Relaxed structures: Cmcm La3TaO7(110) on F-43m GaAs(111)A

2 cells of La3TaO7(110) on 8 of GaAs(111)A, with [001] along [10-1]; the film is strained by +3.1% and +2.7% in the plane and −2.3% along its normal. The learned potential PET-MAD placed the film on the substrate, for up to three pairs of terminations. DFT then relaxed up to 6 Å on each side of the interface, with the rest of the substrate held and the rest of the film rigid, and the same atoms of each slab alone.

The strained slab of Cmcm La3TaO7(110) alone (36 La, 84 O and 12 Ta atoms), relaxed in r2SCAN+rVV10:
132
Lattice="7.9899 0 0 0 13.8389 0 0 0 33.6" pbc="T T F"
O 2.43 3.268 6.494
O 2.43 10.187 6.494
La 1.76 5.161 7.443
La 1.76 12.08 7.442
La 3.619 2.209 7.889
La 3.619 9.129 7.889
O 2.388 0.362 8.185
O 2.388 7.281 8.185
O 3.445 4.374 8.841
O 3.445 11.294 8.841
O 0.252 4.809 9.04
O 0.252 11.728 9.04
O 3.647 2.122 10.356
O 3.647 9.041 10.356
La 1.773 0.181 10.541
O 5.849 3.729 10.475
La 1.773 7.1 10.541
O 5.848 10.648 10.475
O 0.117 2.17 10.6
O 0.117 9.089 10.6
La 5.896 0.913 10.825
Ta 3.821 4.137 10.79
Ta 7.73 4.079 10.771
La 5.896 7.832 10.825
Ta 7.73 10.998 10.771
Ta 3.821 11.056 10.79
O 4.106 6.074 11.069
O 4.106 12.994 11.069
O 1.898 4.332 11.171
O 7.574 6.153 11.247
O 1.897 11.252 11.172
O 7.574 13.073 11.246
O 4.076 3.825 12.703
O 7.63 3.934 12.736
O 4.076 10.744 12.703
O 7.629 10.854 12.736
O 1.898 0.532 12.798
O 1.898 7.452 12.798
O 5.807 0.825 12.992
O 5.807 7.744 12.992
La 1.836 2.894 13.322
La 1.836 9.814 13.322
La 3.838 6.344 13.751
La 7.835 6.351 13.756
La 3.838 13.263 13.751
La 7.835 13.271 13.756
La 5.835 2.877 14.184
La 5.835 9.797 14.184
O 1.844 5.007 14.379
O 1.844 11.926 14.379
O 5.845 5.204 14.663
O 5.845 12.124 14.663
O 0.065 1.938 14.866
O 3.598 1.93 14.867
O 3.598 8.849 14.867
O 0.065 8.858 14.866
O 0.082 6.548 16.433
O 3.627 6.541 16.438
O 0.082 13.467 16.433
O 3.627 13.461 16.438
O 5.835 1.364 16.455
O 5.835 8.283 16.455
La 1.842 4.615 16.663
La 1.842 11.535 16.663
Ta 3.839 1.589 16.802
Ta 7.834 1.59 16.803
Ta 3.839 8.508 16.802
Ta 7.834 8.51 16.803
La 5.839 5.481 16.942
La 5.839 12.4 16.942
O 1.839 1.831 17.145
O 1.839 8.75 17.145
O 4.054 3.556 17.161
O 7.595 3.55 17.166
O 4.054 10.475 17.161
O 7.595 10.47 17.166
O 4.072 1.25 18.738
O 7.607 1.231 18.735
O 4.072 8.169 18.738
O 7.607 8.15 18.735
O 1.837 4.893 18.943
O 1.837 11.813 18.943
O 5.835 5.09 19.226
O 5.835 12.009 19.226
La 1.836 0.298 19.424
La 1.836 7.217 19.424
La 3.838 3.748 19.853
La 7.835 3.755 19.858
La 3.838 10.667 19.853
La 7.835 10.674 19.858
La 5.835 0.281 20.286
La 5.835 7.2 20.286
O 1.844 2.411 20.481
O 1.844 9.33 20.481
O 5.904 2.646 20.818
O 5.904 9.565 20.818
O 3.641 6.163 20.865
O 0.09 6.29 20.902
O 3.641 13.082 20.865
O 0.09 13.209 20.902
O 3.571 3.935 22.359
O 5.902 5.772 22.422
O 3.571 10.855 22.359
O 5.902 12.692 22.422
O 0.14 4.024 22.51
O 0.14 10.943 22.51
La 1.897 2.249 22.702
La 1.897 9.169 22.702
Ta 3.736 6.031 22.827
Ta 7.817 5.968 22.817
Ta 7.817 12.887 22.817
Ta 3.736 12.95 22.827
O 4.122 1.013 22.979
O 4.122 7.933 22.979
La 5.766 2.981 23.068
O 1.864 6.417 23.104
La 5.766 9.901 23.068
O 1.864 13.336 23.104
O 7.657 1.071 23.229
O 7.657 7.99 23.229
O 4.25 5.311 24.555
O 4.25 12.231 24.555
O 7.461 5.727 24.744
O 7.461 12.646 24.744
O 6.399 2.827 25.418
O 6.399 9.747 25.418
La 7.629 0.992 25.734
La 7.629 7.912 25.734
La 5.756 4.963 26.134
La 5.756 11.882 26.134
O 6.422 6.833 27.07
O 6.422 13.752 27.07
